Relaxed structures from a DFT study of an adatom of Ti on free-standing monolayer h-BN

They can include metastable forms and reference structures, such as a clean host or a free molecule. Learned potentials proposed many of the starting structures, and made any amorphous part.

A slab (B81N81Ti, charge +2, net moment 2 μB), relaxed in r2SCAN+rVV10:
163
Lattice="22.4948 0 0 -11.2474 19.4811 0 0 0 16" pbc="T T F"
B 7.507 0.005 7.022
B 10.001 0.003 6.997
B 12.494 0.003 6.998
B 14.986 0.005 7.026
N 7.5 1.444 7.022
N 9.998 1.444 6.997
N 12.496 1.444 6.999
N 14.994 1.445 7.028
B 6.26 2.171 7.037
B 8.753 2.168 7.004
B 11.247 2.167 6.995
B 13.741 2.169 7.009
B 16.234 2.172 7.047
N 1.252 3.608 7.044
N 3.752 3.608 7.043
N 6.251 3.608 7.021
N 8.749 3.608 7
N 11.247 3.608 6.993
N 13.745 3.608 7.004
N 16.244 3.609 7.031
B 0 4.339 7.029
B 2.508 4.338 7.031
B 5.008 4.334 7.021
B 7.504 4.332 7.004
B 10 4.33 6.993
B 12.495 4.33 6.995
B 14.99 4.332 7.01
B 17.487 4.335 7.031
B 19.986 4.339 7.042
N -2.501 5.772 7.016
N 0 5.77 7.008
N 2.501 5.771 7.009
N 5.001 5.772 7.004
N 7.5 5.772 6.996
N 9.998 5.772 6.993
N 12.497 5.772 6.994
N 14.995 5.772 7.002
N 17.494 5.772 7.012
B -1.252 6.498 7.002
B 1.252 6.497 6.998
B 3.754 6.497 6.998
B 6.253 6.494 6.995
B 8.75 6.492 6.993
B 11.247 6.491 6.994
B 13.745 6.492 6.997
B 16.242 6.494 7.002
B 18.741 6.497 7.006
N -3.75 7.936 6.993
N -1.25 7.935 6.988
N 1.25 7.935 6.986
N 3.751 7.936 6.987
N 6.25 7.936 6.991
N 8.749 7.935 6.997
N 11.247 7.935 7.002
N 13.746 7.935 7
N 16.245 7.936 6.997
B -5 8.657 6.993
B -2.501 8.659 6.986
B 0 8.659 6.981
B 2.501 8.659 6.982
B 5.001 8.656 6.987
B 7.499 8.654 6.995
B 9.999 8.651 7.006
B 12.497 8.651 7.008
B 14.995 8.654 7
N -5 10.1 6.992
N -2.5 10.101 6.981
N 0 10.1 6.976
N 2.501 10.101 6.977
N 5 10.1 6.986
N 7.499 10.099 7.003
N 9.998 10.098 7.024
N 12.497 10.098 7.027
N 14.996 10.099 7.009
B -3.749 10.821 6.985
B -1.25 10.823 6.976
B 1.25 10.822 6.974
B 3.749 10.821 6.98
B 6.249 10.817 6.997
B 8.748 10.811 7.021
B 11.248 10.809 7.041
B 13.748 10.812 7.027
B 16.247 10.817 7.003
N -6.25 12.264 7.013
N -3.75 12.266 6.987
N -1.25 12.266 6.976
N 1.251 12.266 6.974
N 3.751 12.266 6.982
N 6.251 12.265 7.005
N 8.749 12.263 7.042
B -4.996 12.983 7
B -2.498 12.986 6.981
B 0 12.988 6.974
B 2.499 12.987 6.977
B 4.997 12.983 6.993
B 7.495 12.974 7.026
B 15.001 12.975 7.036
N -7.499 14.428 7.047
N -5 14.431 7.006
N -2.5 14.431 6.986
N 0 14.431 6.978
N 2.501 14.432 6.983
N 5.002 14.432 6.999
N 7.5 14.429 7.035
B -6.24 15.147 7.026
B 6.241 15.147 7.018
B -3.745 15.152 6.998
B -1.248 15.153 6.983
B 1.248 15.153 6.982
B 3.745 15.152 6.994
N -6.247 16.596 7.043
N -3.749 16.597 7.009
N -1.25 16.596 6.989
N 1.25 16.596 6.989
N 3.749 16.597 7.008
N 6.248 16.597 7.039
B -4.986 17.319 7.031
B -2.494 17.319 6.999
B 0 17.319 6.989
B 2.494 17.319 7
B 4.986 17.32 7.032
N -4.997 18.762 7.044
N -2.498 18.761 7.005
N 0 18.761 6.993
N 2.498 18.761 7.007
N 4.997 18.762 7.049
B 0.003 0.045 7.11
B 5.018 0.009 7.078
B 17.476 0.01 7.087
N 2.501 1.443 7.126
N 5.002 1.445 7.073
N 17.493 1.445 7.086
N 19.993 1.444 7.141
N -0.001 1.451 7.075
B -1.264 2.186 7.085
B 1.264 2.185 7.074
B 3.766 2.176 7.078
B 18.728 2.177 7.092
N -1.252 3.608 7.052
N 18.743 3.608 7.056
N 11.248 12.262 7.078
N 13.746 12.263 7.05
B 9.997 12.965 7.079
B 12.499 12.966 7.085
N 9.999 14.428 7.122
N 12.497 14.428 7.132
B -8.736 15.13 7.079
B 8.738 15.128 7.065
N -8.741 16.59 7.074
N 8.743 16.593 7.059
B -9.957 17.295 7.108
B -7.473 17.317 7.074
B 7.472 17.32 7.071
B 9.96 17.294 7.09
N -7.497 18.761 7.127
N 7.497 18.761 7.132
B 2.536 0.02 7.173
B 19.958 0.022 7.188
B 11.248 15.109 7.176
N 11.247 16.605 7.264
N -10.007 18.754 7.256
N 10.006 18.754 7.278
Ti 11.234 18.025 9.026

A slab (B81N81Ti, charge +2, net moment 2 μB), relaxed in r2SCAN+rVV10:
163
Lattice="22.4948 0 0 -11.2474 19.4811 0 0 0 16" pbc="T T F"
B 0 0.005 6.94
B 2.536 0.014 7.206
B 5.017 0.006 7.199
B 7.507 0.003 7.181
B 10 0.002 7.173
B 12.495 0.002 7.172
B 14.988 0.003 7.18
B 17.478 0.006 7.196
B 19.959 0.014 7.204
N 0 1.424 7.235
N 2.506 1.446 7.228
N 5.004 1.445 7.202
N 7.501 1.445 7.182
N 9.999 1.444 7.173
N 12.496 1.444 7.173
N 14.994 1.445 7.181
N 17.491 1.446 7.2
N 19.989 1.446 7.226
B 1.278 2.187 7.215
B 3.775 2.179 7.21
B 6.263 2.172 7.188
B 8.755 2.168 7.176
B 11.248 2.167 7.172
B 13.74 2.168 7.176
B 16.232 2.172 7.187
B 18.72 2.179 7.208
B 21.217 2.187 7.215
N -1.251 3.603 7.222
N 1.252 3.603 7.222
N 3.754 3.61 7.205
N 6.253 3.609 7.186
N 8.75 3.609 7.176
N 11.248 3.608 7.172
N 13.745 3.609 7.176
N 16.243 3.61 7.186
N 18.741 3.61 7.204
B 0 4.34 7.211
B 2.514 4.34 7.205
B 5.013 4.338 7.19
B 7.507 4.334 7.179
B 10 4.331 7.173
B 12.495 4.331 7.172
B 14.989 4.334 7.178
B 17.483 4.338 7.19
B 19.982 4.34 7.205
N -2.501 5.77 7.195
N 0 5.767 7.199
N 2.502 5.77 7.195
N 5.002 5.773 7.185
N 7.501 5.773 7.177
N 9.999 5.772 7.173
N 12.497 5.772 7.173
N 14.994 5.773 7.177
N 17.493 5.773 7.185
B -1.253 6.498 7.191
B 1.253 6.498 7.191
B 3.756 6.498 7.186
B 6.255 6.497 7.179
B 8.752 6.495 7.174
B 11.248 6.494 7.172
B 13.744 6.495 7.174
B 16.24 6.497 7.178
B 18.739 6.499 7.185
N -3.75 7.936 7.18
N -1.25 7.933 7.183
N 1.25 7.933 7.183
N 3.751 7.936 7.18
N 6.25 7.937 7.177
N 8.749 7.936 7.175
N 11.248 7.936 7.174
N 13.746 7.936 7.175
N 16.245 7.937 7.177
B -2.502 8.659 7.178
B 0 8.659 7.179
B 2.502 8.659 7.178
B 5.002 8.659 7.176
B 7.501 8.657 7.175
B 9.999 8.655 7.175
B 12.497 8.655 7.175
B 14.995 8.657 7.175
B 17.493 8.659 7.176
N -5 10.1 7.176
N -2.5 10.099 7.175
N 0 10.099 7.175
N 2.5 10.099 7.175
N 5 10.1 7.175
N 7.499 10.1 7.177
N 9.998 10.099 7.18
N 12.497 10.099 7.18
N 14.996 10.1 7.177
B -3.75 10.822 7.174
B -1.25 10.822 7.173
B 1.25 10.822 7.172
B 3.75 10.822 7.174
B 6.249 10.819 7.176
B 8.748 10.815 7.18
B 11.248 10.813 7.183
B 13.747 10.815 7.18
B 16.246 10.819 7.176
N -6.249 12.265 7.179
N -3.75 12.265 7.174
N -1.25 12.265 7.171
N 1.25 12.265 7.171
N 3.75 12.265 7.174
N 6.25 12.265 7.179
N 8.748 12.263 7.187
N 11.248 12.262 7.193
N 13.747 12.263 7.188
B -4.998 12.984 7.176
B -2.499 12.986 7.171
B 0 12.987 7.17
B 2.499 12.986 7.171
B 4.998 12.984 7.176
B 7.497 12.978 7.185
B 9.997 12.971 7.196
B 12.498 12.971 7.196
B 14.998 12.978 7.186
N -7.5 14.429 7.193
N -5.001 14.431 7.179
N -2.501 14.431 7.172
N 0 14.43 7.17
N 2.501 14.431 7.172
N 5.001 14.431 7.179
N 7.5 14.429 7.193
N 9.998 14.426 7.211
N 12.497 14.426 7.211
B -6.245 15.146 7.186
B 6.245 15.146 7.185
B 8.744 15.133 7.203
B 11.248 15.122 7.219
B 13.751 15.133 7.204
B -3.747 15.15 7.175
B -1.249 15.152 7.17
B 1.249 15.152 7.17
B 3.747 15.15 7.175
N -8.75 16.595 7.213
N -6.252 16.597 7.191
N -3.751 16.596 7.178
N -1.25 16.596 7.172
N 1.25 16.596 7.171
N 3.751 16.596 7.177
N 6.252 16.597 7.19
N 8.751 16.595 7.211
N 11.248 16.59 7.238
B -7.486 17.31 7.201
B -4.991 17.317 7.184
B -2.496 17.317 7.174
B 0 17.317 7.17
B 2.496 17.317 7.173
B 4.992 17.317 7.183
B 7.486 17.31 7.199
B 9.989 17.28 7.205
B 12.506 17.28 7.206
N -10.012 18.768 7.22
N -7.499 18.762 7.212
N -4.998 18.762 7.189
N -2.499 18.761 7.176
N 0 18.76 7.172
N 2.499 18.761 7.175
N 4.998 18.762 7.187
N 7.499 18.762 7.209
N 10.012 18.768 7.219
Ti 11.249 19.408 9.06

A slab (B81N81Ti, net moment 4 μB), relaxed in r2SCAN+rVV10:
163
Lattice="22.4948 0 0 -11.2474 19.4811 0 0 0 16" pbc="T T F"
B 0 0.021 7.011
B 2.51 0.006 7.013
B 5.002 0.001 6.999
B 7.5 0 6.998
B 9.998 0 6.999
B 12.497 0 7.001
B 14.995 0 7.004
B 17.493 0.001 7.008
B 19.986 0.006 7.022
N 2.5 1.445 7
N 5 1.443 7.005
N 7.499 1.443 7.004
N 9.998 1.443 7.005
N 12.497 1.443 7.006
N 14.996 1.443 7.009
N 17.495 1.443 7.012
N 19.995 1.445 7.007
N 0 1.458 6.966
B -1.251 2.173 6.985
B 1.252 2.172 6.982
B 3.752 2.167 7.002
B 6.25 2.165 7.006
B 8.749 2.165 7.007
B 11.248 2.165 7.007
B 13.746 2.165 7.009
B 16.245 2.165 7.011
B 18.743 2.167 7.007
N -1.251 3.612 6.982
N 1.251 3.612 6.98
N 3.75 3.609 6.995
N 6.249 3.608 7.005
N 8.749 3.608 7.009
N 11.248 3.608 7.01
N 13.747 3.608 7.01
N 16.246 3.608 7.008
N 18.745 3.609 6.999
B -2.501 4.332 6.99
B 0 4.333 6.979
B 2.501 4.332 6.988
B 5 4.33 7
B 7.499 4.329 7.007
B 9.998 4.329 7.01
B 12.497 4.329 7.01
B 14.996 4.329 7.009
B 17.495 4.33 7.002
N -2.5 5.774 6.986
N 0 5.774 6.978
N 2.5 5.774 6.985
N 5 5.773 6.996
N 7.499 5.772 7.005
N 9.998 5.772 7.009
N 12.497 5.772 7.01
N 14.996 5.772 7.006
N 17.496 5.773 6.997
B -3.75 6.495 6.99
B -1.25 6.495 6.981
B 1.25 6.495 6.981
B 3.75 6.495 6.99
B 6.249 6.494 7
B 8.748 6.493 7.007
B 11.248 6.493 7.01
B 13.747 6.493 7.007
B 16.246 6.494 7
N -3.749 7.937 6.987
N -1.25 7.938 6.979
N 1.25 7.938 6.979
N 3.75 7.937 6.987
N 6.249 7.937 6.997
N 8.748 7.936 7.005
N 11.248 7.936 7.009
N 13.747 7.936 7.005
N 16.246 7.937 6.996
B -4.999 8.658 6.99
B -2.499 8.659 6.982
B 0 8.659 6.978
B 2.5 8.659 6.982
B 4.999 8.658 6.991
B 7.499 8.658 7
B 9.998 8.657 7.007
B 12.497 8.657 7.007
B 14.997 8.658 7
N -4.998 10.101 6.986
N -2.499 10.101 6.979
N 0 10.101 6.977
N 2.499 10.101 6.98
N 4.999 10.101 6.987
N 7.498 10.1 6.997
N 9.998 10.1 7.006
N 12.497 10.1 7.006
N 14.997 10.1 6.996
B -6.248 10.821 6.988
B -3.749 10.822 6.981
B -1.249 10.823 6.977
B 1.25 10.823 6.978
B 3.749 10.822 6.983
B 6.248 10.821 6.991
B 8.748 10.821 7.001
B 11.248 10.821 7.007
B 13.747 10.821 6.999
N -6.247 12.264 6.983
N -3.748 12.265 6.977
N -1.249 12.266 6.976
N 1.25 12.266 6.977
N 3.748 12.265 6.98
N 6.247 12.264 6.987
N 8.747 12.264 6.997
N 11.248 12.265 7.007
N 13.748 12.264 6.994
B -7.496 12.984 6.984
B -4.997 12.986 6.977
B -2.499 12.987 6.976
B 0 12.987 6.978
B 2.499 12.987 6.979
B 4.998 12.986 6.982
B 7.496 12.984 6.989
B 9.997 12.984 7.003
B 12.498 12.984 7.001
N -7.495 14.427 6.974
N -4.997 14.429 6.973
N -2.498 14.43 6.977
N 0 14.43 6.98
N 2.499 14.43 6.98
N 4.997 14.429 6.98
N 7.495 14.427 6.981
N 9.997 14.429 7.001
N 12.499 14.429 6.998
B -8.742 15.146 6.976
B -6.245 15.15 6.972
B 6.245 15.15 6.98
B 8.742 15.146 6.983
B 11.248 15.14 7.014
B -3.747 15.151 6.977
B -1.249 15.152 6.981
B 1.249 15.152 6.983
B 3.748 15.151 6.983
N -8.735 16.587 6.956
N -6.244 16.594 6.973
N -3.747 16.595 6.981
N -1.249 16.595 6.985
N 1.249 16.595 6.988
N 3.747 16.595 6.988
N 6.244 16.594 6.983
N 8.735 16.587 6.967
N 11.248 16.595 7.021
B -9.979 17.305 7.004
B -7.49 17.314 6.975
B -4.995 17.316 6.983
B -2.498 17.317 6.987
B 0 17.317 6.99
B 2.498 17.317 6.992
B 4.995 17.316 6.992
B 7.49 17.314 6.986
B 9.979 17.305 7.012
N -9.998 18.759 7.02
N -7.496 18.759 6.996
N -4.997 18.76 6.992
N -2.498 18.76 6.994
N 0 18.76 6.997
N 2.499 18.76 6.999
N 4.997 18.76 7.001
N 7.496 18.759 7.008
N 9.998 18.759 7.029
Ti 11.259 18.031 9.044

A slab (B81N81Ti, net moment 4 μB), relaxed in r2SCAN+rVV10:
163
Lattice="22.4948 0 0 -11.2474 19.4811 0 0 0 16" pbc="T T F"
B -0.007 0.026 7.006
B 2.502 0.01 7.013
B 4.995 0.005 6.996
B 7.493 0.005 6.987
B 9.991 0.004 6.981
B 12.49 0.004 6.976
B 14.988 0.005 6.974
B 17.486 0.005 6.982
B 19.978 0.01 7.005
N 2.493 1.449 6.994
N 4.993 1.448 6.997
N 7.492 1.447 6.99
N 9.991 1.447 6.984
N 12.49 1.447 6.979
N 14.989 1.447 6.978
N 17.488 1.448 6.983
N 19.988 1.449 6.986
N -0.007 1.462 6.955
B -1.259 2.177 6.967
B 1.244 2.177 6.971
B 3.745 2.171 6.993
B 6.243 2.169 6.993
B 8.742 2.169 6.988
B 11.24 2.169 6.983
B 13.739 2.169 6.98
B 16.238 2.169 6.98
B 18.736 2.171 6.981
N -1.258 3.616 6.96
N 1.244 3.616 6.964
N 3.743 3.613 6.982
N 6.242 3.612 6.989
N 8.741 3.612 6.989
N 11.24 3.612 6.985
N 13.739 3.612 6.981
N 16.239 3.612 6.978
N 18.738 3.613 6.972
B -0.007 4.337 6.96
B 2.494 4.336 6.972
B 4.993 4.334 6.984
B 7.492 4.333 6.989
B 9.991 4.333 6.988
B 12.49 4.333 6.984
B 14.989 4.334 6.98
B 17.488 4.334 6.974
B 19.987 4.336 6.966
N -2.507 5.778 6.963
N -0.007 5.779 6.959
N 2.493 5.778 6.968
N 4.992 5.777 6.979
N 7.492 5.776 6.986
N 9.991 5.776 6.988
N 12.49 5.776 6.986
N 14.989 5.776 6.98
N 17.488 5.777 6.972
B -1.257 6.499 6.961
B 1.243 6.499 6.963
B 3.743 6.499 6.973
B 6.242 6.498 6.982
B 8.741 6.498 6.988
B 11.24 6.497 6.989
B 13.739 6.498 6.984
B 16.239 6.498 6.976
B 18.738 6.499 6.968
N -3.756 7.941 6.967
N -1.257 7.942 6.961
N 1.243 7.942 6.962
N 3.742 7.941 6.969
N 6.242 7.941 6.979
N 8.741 7.94 6.987
N 11.24 7.94 6.99
N 13.74 7.94 6.986
N 16.239 7.941 6.977
B -2.507 8.663 6.965
B -0.007 8.663 6.961
B 2.493 8.663 6.965
B 4.992 8.662 6.973
B 7.491 8.662 6.983
B 9.991 8.662 6.99
B 12.49 8.662 6.99
B 14.989 8.662 6.982
B 17.489 8.662 6.973
N -5.006 10.105 6.973
N -2.506 10.105 6.965
N -0.007 10.106 6.961
N 2.492 10.105 6.963
N 4.991 10.105 6.97
N 7.491 10.105 6.981
N 9.991 10.105 6.992
N 12.49 10.105 6.993
N 14.99 10.105 6.983
B -3.756 10.826 6.97
B -1.257 10.827 6.963
B 1.243 10.827 6.962
B 3.742 10.826 6.965
B 6.241 10.825 6.974
B 8.741 10.825 6.986
B 11.24 10.825 6.996
B 13.74 10.825 6.989
B 16.24 10.825 6.979
N -6.254 12.268 6.978
N -3.755 12.269 6.97
N -1.256 12.27 6.964
N 1.242 12.27 6.961
N 3.741 12.269 6.963
N 6.24 12.268 6.97
N 8.74 12.268 6.985
N 11.24 12.269 7
N 13.74 12.268 6.989
B -5.005 12.99 6.973
B -2.506 12.991 6.968
B -0.007 12.991 6.963
B 2.492 12.991 6.962
B 4.991 12.99 6.964
B 7.489 12.988 6.974
B 9.99 12.988 6.995
B 12.491 12.988 6.998
B 14.992 12.988 6.982
N -7.502 14.431 6.976
N -5.004 14.433 6.972
N -2.506 14.434 6.969
N -0.007 14.434 6.965
N 2.491 14.434 6.962
N 4.99 14.433 6.96
N 7.488 14.431 6.966
N 9.989 14.433 6.997
N 12.491 14.433 7
B 11.24 15.144 7.015
B -8.749 15.15 6.98
B -6.252 15.154 6.973
B -3.754 15.155 6.973
B -1.256 15.156 6.969
B 1.242 15.156 6.965
B 3.74 15.155 6.962
B 6.238 15.154 6.962
B 8.735 15.15 6.973
N -8.742 16.592 6.965
N -6.251 16.598 6.975
N -3.754 16.599 6.977
N -1.256 16.599 6.972
N 1.242 16.599 6.967
N 3.74 16.599 6.964
N 6.237 16.598 6.962
N 8.728 16.592 6.957
N 11.24 16.599 7.025
B -9.986 17.31 7.012
B -7.497 17.318 6.98
B -5.002 17.32 6.981
B -2.505 17.321 6.977
B -0.007 17.321 6.972
B 2.491 17.321 6.968
B 4.988 17.32 6.967
B 7.483 17.318 6.968
B 9.972 17.31 7.007
N -10.005 18.764 7.024
N -7.503 18.763 6.998
N -5.004 18.764 6.987
N -2.506 18.764 6.982
N -0.007 18.764 6.976
N 2.492 18.764 6.972
N 4.99 18.764 6.973
N 7.489 18.763 6.987
N 9.991 18.764 7.021
Ti 11.239 18.044 9.045

A slab (B81N81Ti, charge +1, net moment 3 μB), relaxed in r2SCAN+rVV10:
163
Lattice="22.4948 0 0 -11.2474 19.4811 0 0 0 16" pbc="T T F"
B 0 0.031 7.036
B 7.504 0.003 7.035
B 10 0.002 7.024
B 12.495 0.002 7.025
B 14.991 0.003 7.034
N 7.5 1.444 7.043
N 9.998 1.444 7.033
N 12.497 1.444 7.034
N 14.995 1.444 7.044
N 0 1.453 7.015
B -1.257 2.178 7.029
B 1.257 2.178 7.032
B 8.752 2.167 7.038
B 11.248 2.166 7.034
B 13.744 2.167 7.039
B 16.24 2.168 7.049
N -1.251 3.61 7.02
N 1.252 3.61 7.022
N 3.751 3.608 7.041
N 6.25 3.608 7.044
N 8.749 3.608 7.039
N 11.248 3.608 7.037
N 13.746 3.608 7.041
N 16.245 3.608 7.045
N 18.744 3.608 7.038
B -2.505 4.335 7.023
B 0 4.336 7.01
B 2.505 4.335 7.025
B 5.004 4.332 7.036
B 7.502 4.331 7.038
B 9.999 4.33 7.036
B 12.496 4.33 7.038
B 14.993 4.331 7.04
B 17.491 4.333 7.036
N -2.501 5.773 7.012
N 0 5.772 7.001
N 2.501 5.773 7.012
N 5 5.772 7.024
N 7.499 5.772 7.032
N 9.998 5.772 7.035
N 12.497 5.772 7.037
N 14.996 5.772 7.035
N 17.495 5.772 7.026
B -3.752 6.496 7.013
B -1.251 6.497 6.999
B 1.251 6.497 6.999
B 3.752 6.496 7.012
B 6.251 6.494 7.024
B 8.75 6.493 7.032
B 11.248 6.492 7.036
B 13.746 6.493 7.034
B 16.244 6.494 7.026
N -3.75 7.936 7.003
N -1.25 7.936 6.99
N 1.25 7.936 6.99
N 3.75 7.936 7.002
N 6.249 7.936 7.017
N 8.749 7.936 7.03
N 11.248 7.935 7.038
N 13.747 7.936 7.033
N 16.246 7.936 7.019
B -5 8.657 7.007
B -2.5 8.659 6.992
B 0 8.659 6.985
B 2.5 8.659 6.991
B 5 8.657 7.005
B 7.499 8.655 7.022
B 9.998 8.654 7.036
B 12.497 8.654 7.037
B 14.996 8.655 7.024
N -4.999 10.1 7.001
N -2.5 10.101 6.986
N 0 10.101 6.981
N 2.5 10.101 6.986
N 4.999 10.1 7
N 7.499 10.1 7.02
N 9.998 10.099 7.04
N 12.497 10.099 7.042
N 14.996 10.1 7.023
B -6.248 10.819 7.01
B -3.749 10.822 6.99
B -1.25 10.823 6.981
B 1.25 10.823 6.981
B 3.749 10.821 6.99
B 6.248 10.819 7.008
B 8.748 10.816 7.032
B 11.248 10.815 7.047
B 13.747 10.816 7.034
N -6.248 12.264 7.01
N -3.749 12.265 6.988
N -1.25 12.266 6.98
N 1.25 12.266 6.98
N 3.749 12.265 6.988
N 6.249 12.264 7.008
N 8.748 12.264 7.036
N 13.747 12.264 7.039
B -7.495 12.979 7.023
B -4.997 12.985 6.997
B -2.498 12.987 6.983
B 0 12.987 6.98
B 2.499 12.987 6.984
B 4.997 12.984 6.996
B 7.495 12.979 7.02
N -7.497 14.428 7.022
N -4.998 14.43 6.999
N -2.499 14.431 6.988
N 0 14.431 6.985
N 2.499 14.431 6.989
N 4.999 14.43 6.998
N 7.497 14.427 7.016
B -8.739 15.138 7.034
B -6.242 15.148 7.011
B 6.243 15.148 7.006
B 8.74 15.138 7.027
B -3.746 15.151 6.997
B -1.249 15.152 6.99
B 1.249 15.152 6.99
B 3.746 15.151 6.996
N -8.739 16.59 7.02
N -6.245 16.595 7.023
N -3.748 16.596 7.009
N -1.249 16.596 7
N 1.249 16.596 7.001
N 3.748 16.596 7.008
N 6.246 16.595 7.016
N 8.739 16.59 7.012
B -9.97 17.301 7.039
B -7.482 17.316 7.035
B -4.99 17.318 7.023
B -2.496 17.318 7.01
B 0 17.318 7.006
B 2.496 17.318 7.01
B 4.991 17.318 7.019
B 7.483 17.316 7.026
B 9.971 17.3 7.035
N -4.997 18.761 7.04
N -2.498 18.76 7.023
N 0 18.76 7.018
N 2.499 18.76 7.023
N 4.997 18.761 7.035
B 2.521 0.012 7.096
B 5.01 0.005 7.058
B 17.485 0.005 7.051
B 19.975 0.012 7.088
N 2.501 1.443 7.071
N 5.001 1.444 7.063
N 17.494 1.444 7.058
N 19.995 1.443 7.065
B 3.759 2.171 7.058
B 6.256 2.168 7.05
B 18.736 2.171 7.053
N 11.248 12.263 7.06
B 9.997 12.975 7.054
B 12.498 12.975 7.056
N 9.998 14.429 7.066
N 12.497 14.429 7.07
B 11.247 15.127 7.093
N 11.248 16.602 7.123
N -10.004 18.756 7.125
N -7.497 18.76 7.072
N 7.498 18.76 7.063
N 10.004 18.756 7.121
Ti 11.244 18.038 9.02

A slab (B81N81Ti, charge +1, net moment 3 μB), relaxed in r2SCAN+rVV10:
163
Lattice="22.4948 0 0 -11.2474 19.4811 0 0 0 16" pbc="T T F"
B 0 0 6.891
B 2.52 0.008 7.114
B 5.008 0.003 7.121
B 7.503 0.002 7.117
B 9.999 0.001 7.116
B 12.496 0.001 7.116
B 14.992 0.002 7.117
B 17.486 0.003 7.119
B 19.975 0.007 7.111
N 0 1.431 7.107
N 2.503 1.445 7.118
N 5.001 1.444 7.119
N 7.499 1.444 7.117
N 9.998 1.443 7.116
N 12.497 1.443 7.116
N 14.995 1.444 7.117
N 17.494 1.444 7.117
N 19.991 1.445 7.114
B 1.267 2.178 7.114
B 3.764 2.173 7.116
B 6.257 2.168 7.116
B 8.752 2.167 7.116
B 11.247 2.166 7.115
B 13.743 2.166 7.116
B 16.238 2.168 7.116
B 18.731 2.173 7.113
B 21.228 2.178 7.113
N -1.25 3.605 7.126
N 1.251 3.605 7.127
N 3.752 3.608 7.117
N 6.251 3.608 7.116
N 8.749 3.608 7.116
N 11.247 3.608 7.115
N 13.746 3.608 7.116
N 16.244 3.608 7.116
N 18.743 3.608 7.116
B 0 4.335 7.123
B 2.507 4.335 7.12
B 5.007 4.334 7.116
B 7.503 4.332 7.115
B 9.999 4.33 7.115
B 12.496 4.33 7.115
B 14.992 4.332 7.115
B 17.488 4.334 7.116
B 19.988 4.335 7.119
N -2.5 5.771 7.12
N 0 5.769 7.121
N 2.501 5.771 7.119
N 5.001 5.772 7.117
N 7.499 5.772 7.116
N 9.998 5.772 7.115
N 12.497 5.772 7.115
N 14.995 5.772 7.116
N 17.494 5.772 7.117
B -1.251 6.496 7.119
B 1.252 6.496 7.119
B 3.753 6.496 7.117
B 6.252 6.495 7.116
B 8.75 6.494 7.115
B 11.247 6.493 7.114
B 13.745 6.494 7.115
B 16.243 6.496 7.116
B 18.742 6.496 7.117
N -3.75 7.936 7.116
N -1.25 7.934 7.117
N 1.25 7.934 7.118
N 3.75 7.936 7.117
N 6.25 7.936 7.116
N 8.749 7.936 7.115
N 11.247 7.936 7.115
N 13.746 7.936 7.115
N 16.245 7.936 7.116
B -5.001 8.659 7.116
B -2.501 8.659 7.116
B 0 8.659 7.117
B 2.501 8.659 7.116
B 5.001 8.659 7.116
B 7.5 8.657 7.115
B 9.998 8.656 7.115
B 12.497 8.656 7.115
B 14.995 8.657 7.115
N -5 10.101 7.116
N -2.5 10.1 7.117
N 0 10.1 7.117
N 2.5 10.1 7.116
N 5 10.101 7.116
N 7.499 10.1 7.116
N 9.998 10.1 7.116
N 12.497 10.1 7.116
N 14.996 10.1 7.116
B -6.249 10.821 7.116
B -3.75 10.822 7.116
B -1.25 10.823 7.116
B 1.25 10.823 7.116
B 3.75 10.822 7.116
B 6.249 10.821 7.116
B 8.748 10.818 7.115
B 11.248 10.817 7.115
B 13.747 10.818 7.115
N -6.25 12.266 7.117
N -3.75 12.266 7.116
N -1.25 12.265 7.116
N 1.25 12.265 7.116
N 3.75 12.266 7.116
N 6.25 12.265 7.116
N 8.749 12.264 7.116
N 11.248 12.264 7.115
N 13.746 12.264 7.117
B -4.999 12.986 7.116
B -2.499 12.987 7.116
B 0 12.987 7.116
B 2.5 12.987 7.116
B 4.999 12.986 7.116
B 7.498 12.982 7.117
B 9.997 12.978 7.116
B 12.498 12.978 7.116
B 14.997 12.982 7.117
N -7.5 14.43 7.119
N -5.001 14.431 7.118
N -2.501 14.431 7.117
N 0 14.431 7.116
N 2.501 14.431 7.117
N 5.001 14.431 7.118
N 7.5 14.43 7.12
N 9.998 14.428 7.12
N 12.497 14.428 7.12
B -6.247 15.149 7.119
B 6.247 15.149 7.119
B 8.747 15.142 7.121
B 11.248 15.134 7.116
B 13.748 15.142 7.122
B -3.749 15.151 7.117
B -1.249 15.152 7.116
B 1.25 15.152 7.116
B 3.749 15.151 7.117
N -8.75 16.595 7.129
N -6.251 16.596 7.122
N -3.751 16.596 7.118
N -1.25 16.596 7.116
N 1.25 16.596 7.117
N 3.751 16.596 7.118
N 6.252 16.596 7.121
N 8.751 16.595 7.126
N 11.248 16.59 7.114
B -7.493 17.313 7.124
B -4.996 17.317 7.119
B -2.498 17.317 7.117
B 0 17.317 7.116
B 2.498 17.317 7.117
B 4.996 17.316 7.119
B 7.493 17.313 7.122
B 9.995 17.294 7.112
B 12.5 17.294 7.113
N -10.008 18.765 7.108
N -7.5 18.761 7.127
N -5 18.761 7.119
N -2.5 18.76 7.117
N 0 18.76 7.116
N 2.5 18.76 7.117
N 4.999 18.761 7.119
N 7.5 18.761 7.123
N 10.008 18.765 7.107
Ti -0.001 0 9.109
